Relaxed crystal structures

Fe5InO9 (P321), relaxed in r2SCAN:
{"group": "P321", "cell": {"a": 5.106, "c": 13.899}, "sites": [["In", "2d", "1/3", "2/3", 0.0655], ["Fe", "2d", "1/3", "2/3", 0.7658], ["Fe", "2d", "1/3", "2/3", 0.2801], ["Fe", "2d", "1/3", "2/3", 0.5577], ["Fe", "2c", 0, 0, 0.1102], ["Fe", "2c", 0, 0, 0.3955], ["O", "3e", 0.2824, 0, 0], ["O", "3f", 0.6934, 0, 0.5], ["O", "6g", 0.0184, 0.6702, 0.1752], ["O", "6g", 0.9748, 0.3351, 0.3382]]}

FeInO3 (R3c), relaxed in HSE06:
{"group": "R3c", "cell": {"a": 5.274, "c": 14.029}, "sites": [["In", "6a", 0, 0, 0.286], ["Fe", "6a", 0, 0, 0.0014], ["O", "18b", 0.0501, 0.3514, 0.0656]]}

BaReO3 (C2/m), relaxed in r2SCAN:
{"group": "C2/m", "cell": {"a": 13.172, "b": 6.035, "c": 4.424, "beta": 102.61}, "sites": [["Ba", "4i", 0.6582, 0, 0.2061], ["Re", "4i", 0.0624, 0, 0.7249], ["O", "4g", 0, 0.2016, 0], ["O", "8j", 0.1525, 0.2268, 0.6921]]}

BaReO3 (P63/mmc), relaxed in r2SCAN:
{"group": "P6_3/mmc", "cell": {"a": 5.81, "c": 9.472}, "sites": [["Ba", "2a", 0, 0, 0], ["Ba", "2c", "1/3", "2/3", 0.25], ["Re", "4f", "1/3", "2/3", 0.618], ["O", "6g", 0.5, 0, 0], ["O", "6h", 0.1741, 0.3482, 0.75]]}

BaReO3 (Pn-3), relaxed in r2SCAN:
{"group": "Pn-3", "origin": 1, "cell": {"a": 9.505}, "sites": [["Ba", "4b", 0.25, 0.25, 0.25], ["Ba", "8e", 0.8475, 0.8475, 0.8475], ["Re", "12g", 0.3694, 0.5, 0], ["O", "12f", 0.3315, 0, 0], ["O", "24h", 0.2874, 0.9947, 0.3568]]}
